Relaxed structures: F-43m HfPdSn(110) on P21/c SrNb2O6(010)

3 cells of HfPdSn(110) on 1 of SrNb2O6(010), with [1-1-2] along [100]; the film is strained by +0.9% and −0.4% in the plane and +0.0% along its normal. The learned potential PET-MAD placed the film on the substrate, for up to three pairs of terminations. DFT then relaxed up to 6 Å on each side of the interface, with the rest of the substrate held and the rest of the film rigid, and the same atoms of each slab alone.

The interface (30 Hf, 28 Nb, 84 O, 30 Pd, 30 Sn and 14 Sr atoms), relaxed in r2SCAN+rVV10:
216
Lattice="7.6884 0 0 0.068 11.0025 0 0 0 56" pbc="T T F"
O 0.099 0.201 7.402
O 3.734 0.201 7.407
O 5.832 9.204 7.748
O 0.255 3.302 7.85
O 3.609 3.3 7.837
O 1.987 9.255 8.291
Nb 4.014 9.541 8.399
Nb 7.737 9.536 8.405
Nb 0.029 1.71 8.62
Nb 3.827 1.713 8.617
Sr 5.801 6.055 8.626
O 5.772 1.583 8.729
Sr 1.95 4.874 8.868
O 1.931 1.407 9.21
O 4.091 7.686 9.197
O 7.527 7.682 9.192
O 4.181 10.475 9.927
O 7.539 10.477 9.925
O 4.127 5.146 10.086
O 7.457 5.14 10.094
O 4.099 2.285 10.616
O 7.466 2.269 10.624
O 1.95 6.826 10.584
Nb 3.752 7.103 11.117
Nb 7.729 7.112 11.138
O 1.949 3.935 11.206
Sr 2.001 10.733 11.182
O 5.804 7.087 11.303
Sr 5.778 0.515 11.505
Nb 0.078 3.896 11.512
Nb 4.008 3.913 11.539
O 5.802 4.04 12.13
O 0.438 8.676 12.102
O 3.497 8.668 12.12
O 0.259 5.815 12.552
O 3.66 5.803 12.552
O 0.265 0.287 12.919
O 3.586 0.286 12.914
O 5.842 9.581 13.346
O 0.396 3.179 13.386
O 3.467 3.17 13.357
Sr 5.804 5.926 13.943
Nb 4.077 9.429 13.948
O 5.764 1.617 13.956
Nb 0.148 9.415 13.988
Nb 3.679 1.573 14.334
Nb 7.609 1.587 14.295
Sr 1.952 5.076 14.339
O 1.992 9.386 14.326
O 1.915 1.422 14.937
O 4.289 7.832 14.925
O 7.36 7.824 14.896
O 4.171 10.717 15.369
O 7.491 10.716 15.363
O 4.137 5.216 15.707
O 7.457 5.214 15.712
O 1.949 6.923 16.139
O 4.255 2.331 16.15
O 7.326 2.322 16.179
O 1.958 3.885 16.75
Nb 3.713 7.074 16.742
Sr 1.986 10.578 16.737
Nb 7.643 7.088 16.781
Sr 5.77 0.425 17.133
Nb 0.114 3.914 17.088
Nb 4.043 3.928 17.127
O 5.798 7.118 17.12
O 5.808 4.079 17.73
O 0.43 8.68 17.69
O 3.501 8.671 17.719
O 0.299 5.788 18.156
O 3.62 5.787 18.162
O 0.265 0.287 18.506
O 3.586 0.286 18.5
O 3.467 3.17 18.944
O 5.842 9.581 18.932
O 0.396 3.179 18.973
O 5.764 1.617 19.543
Sr 5.804 5.926 19.53
Nb 4.077 9.429 19.535
Nb 0.148 9.415 19.575
Nb 3.679 1.573 19.921
Nb 7.609 1.587 19.881
Sr 1.952 5.076 19.926
O 1.992 9.386 19.913
O 1.915 1.422 20.523
O 4.289 7.832 20.512
O 7.36 7.824 20.483
O 7.491 10.716 20.95
O 4.171 10.717 20.955
O 4.113 5.198 21.29
O 7.471 5.18 21.279
O 1.956 6.927 21.734
O 4.248 2.301 21.754
O 7.33 2.281 21.782
Nb 3.741 7.09 22.318
Nb 7.66 7.112 22.336
O 1.951 3.853 22.406
Sr 1.98 10.623 22.392
Nb 0.065 3.894 22.671
Nb 4.001 3.904 22.705
O 5.811 7.082 22.672
Sr 5.779 0.362 22.801
O 0.37 8.754 23.176
O 5.804 4.067 23.252
O 3.583 8.686 23.276
O 0.299 5.789 23.695
O 3.654 5.808 23.752
O 3.545 0.355 24.14
O 0.309 0.387 24.282
O 0.266 3.297 24.648
O 3.551 3.263 24.59
O 5.813 9.546 24.6
Sr 5.864 5.856 25.015
Nb 0.13 9.249 25.153
Nb 4.027 9.262 25.226
O 5.707 1.719 25.317
Sr 1.933 5.174 25.341
O 2.028 9.2 25.323
Nb 3.705 1.599 25.536
Nb 7.576 1.688 25.607
O 7.45 7.633 25.772
O 4.348 7.551 26.178
O 1.94 2.081 26.386
O 4.051 10.659 26.433
O 7.508 10.562 26.631
Hf 4.35 7.008 28.122
Hf 1.812 3.003 28.232
Sn 6.874 5.091 28.252
Pd 7.005 2.37 28.438
Pd 1.892 5.842 28.402
Sn 4.446 1.583 28.478
Pd 4.382 9.785 28.513
Hf 6.932 10.757 28.47
Sn 1.906 8.597 28.59
Hf 0.514 6.875 30.549
Hf 5.66 3.317 30.642
Sn 3.127 5.066 30.59
Pd 5.659 6.026 30.578
Sn 5.663 8.727 30.585
Pd 0.54 9.679 30.615
Hf 3.114 10.641 30.631
Sn 0.518 1.442 30.675
Pd 3.06 2.354 30.662
Hf 1.795 3.285 32.842
Sn 6.929 5.109 32.835
Pd 1.808 6.014 32.825
Hf 4.376 6.935 32.807
Sn 1.82 8.742 32.833
Pd 4.394 9.681 32.831
Hf 6.952 10.601 32.83
Sn 4.353 1.427 32.852
Pd 6.913 2.362 32.864
Sn 0.499 1.427 35.058
Pd 3.065 2.353 35.06
Hf 5.633 3.272 35.06
Sn 3.084 5.095 35.058
Pd 5.651 6.021 35.06
Hf 0.53 6.94 35.06
Sn 5.67 8.762 35.058
Pd 0.548 9.688 35.06
Hf 3.115 10.607 35.06
Sn 4.343 1.427 37.285
Pd 6.91 2.353 37.287
Hf 1.789 3.272 37.287
Sn 6.929 5.095 37.285
Pd 1.807 6.021 37.287
Hf 4.374 6.94 37.287
Sn 1.826 8.762 37.285
Pd 4.392 9.688 37.287
Hf 6.96 10.607 37.287
Sn 0.499 1.427 39.512
Pd 3.065 2.353 39.514
Hf 5.633 3.272 39.514
Sn 3.084 5.095 39.512
Pd 5.651 6.021 39.514
Hf 0.53 6.94 39.514
Sn 5.67 8.762 39.512
Pd 0.548 9.688 39.514
Hf 3.115 10.607 39.514
Sn 4.343 1.427 41.739
Pd 6.91 2.353 41.741
Hf 1.789 3.272 41.741
Sn 6.929 5.095 41.739
Pd 1.807 6.021 41.741
Hf 4.374 6.94 41.741
Sn 1.826 8.762 41.739
Pd 4.392 9.688 41.741
Hf 6.96 10.607 41.741
Sn 0.499 1.427 43.966
Pd 3.065 2.353 43.968
Hf 5.633 3.272 43.967
Sn 3.084 5.095 43.966
Pd 5.651 6.021 43.968
Hf 0.53 6.94 43.967
Sn 5.67 8.762 43.966
Pd 0.548 9.688 43.968
Hf 3.115 10.607 43.967
Sn 4.356 1.419 46.187
Pd 6.914 2.35 46.165
Hf 1.797 3.271 46.246
Sn 6.942 5.086 46.187
Pd 1.811 6.018 46.165
Hf 4.383 6.938 46.246
Sn 1.839 8.754 46.187
Pd 4.396 9.685 46.165
Hf 6.968 10.605 46.246
Pd 3.055 2.354 48.342
Hf 5.61 3.288 48.306
Pd 5.64 6.022 48.342
Hf 0.507 6.956 48.306
Pd 0.537 9.689 48.342
Hf 3.092 10.623 48.306
Sn 0.419 1.476 48.605
Sn 3.004 5.144 48.605
Sn 5.59 8.811 48.605

The strained slab of F-43m HfPdSn(110) alone (30 Hf, 30 Pd and 30 Sn atoms), relaxed in r2SCAN+rVV10:
90
Lattice="7.6884 0 0 0.068 11.0025 0 0 0 33.6" pbc="T T F"
Sn 4.249 1.454 6.597
Sn 6.834 5.122 6.597
Sn 1.731 8.789 6.597
Pd 6.924 2.298 6.874
Hf 1.759 3.255 6.904
Pd 1.821 5.965 6.874
Hf 4.345 6.922 6.904
Pd 4.407 9.633 6.874
Hf 6.93 10.59 6.904
Sn 0.531 1.376 9.027
Pd 3.062 2.333 9.021
Hf 5.663 3.228 8.951
Sn 3.116 5.044 9.027
Pd 5.647 6 9.021
Hf 0.56 6.895 8.951
Sn 5.702 8.711 9.027
Pd 0.544 9.668 9.021
Hf 3.146 10.562 8.951
Sn 4.359 1.39 11.223
Pd 6.931 2.313 11.226
Hf 1.802 3.239 11.237
Sn 6.945 5.058 11.223
Pd 1.828 5.981 11.226
Hf 4.388 6.907 11.237
Sn 1.842 8.725 11.223
Pd 4.414 9.648 11.226
Hf 6.973 10.574 11.237
Sn 0.519 1.39 13.451
Pd 3.085 2.316 13.454
Hf 5.653 3.235 13.453
Sn 3.104 5.058 13.451
Pd 5.671 5.983 13.454
Hf 0.55 6.902 13.453
Sn 5.69 8.725 13.451
Pd 0.568 9.651 13.454
Hf 3.135 10.57 13.453
Sn 4.363 1.39 15.678
Pd 6.929 2.316 15.681
Hf 1.809 3.235 15.68
Sn 6.948 5.058 15.678
Pd 1.826 5.983 15.681
Hf 4.394 6.902 15.68
Sn 1.846 8.725 15.678
Pd 4.412 9.651 15.681
Hf 6.979 10.57 15.68
Sn 0.519 1.39 17.905
Pd 3.085 2.316 17.908
Hf 5.653 3.235 17.907
Sn 3.104 5.058 17.905
Pd 5.671 5.983 17.908
Hf 0.55 6.902 17.907
Sn 5.69 8.725 17.905
Pd 0.568 9.651 17.908
Hf 3.135 10.57 17.907
Sn 4.363 1.39 20.132
Pd 6.929 2.316 20.134
Hf 1.809 3.235 20.134
Sn 6.948 5.058 20.132
Pd 1.826 5.983 20.134
Hf 4.394 6.902 20.134
Sn 1.846 8.725 20.132
Pd 4.412 9.651 20.134
Hf 6.979 10.57 20.134
Sn 0.519 1.39 22.359
Pd 3.085 2.316 22.361
Hf 5.653 3.235 22.361
Sn 3.104 5.058 22.359
Pd 5.671 5.983 22.361
Hf 0.55 6.902 22.361
Sn 5.69 8.725 22.359
Pd 0.568 9.651 22.361
Hf 3.135 10.57 22.361
Sn 4.376 1.381 24.58
Pd 6.934 2.313 24.559
Hf 1.817 3.233 24.639
Sn 6.962 5.049 24.58
Pd 1.831 5.98 24.559
Hf 4.403 6.901 24.639
Sn 1.859 8.716 24.58
Pd 4.416 9.648 24.559
Hf 6.988 10.568 24.639
Pd 3.075 2.317 26.735
Hf 5.63 3.251 26.699
Pd 5.66 5.984 26.735
Hf 0.527 6.919 26.699
Pd 0.557 9.652 26.735
Hf 3.112 10.586 26.699
Sn 0.438 1.439 26.998
Sn 3.024 5.106 26.998
Sn 5.609 8.774 26.998
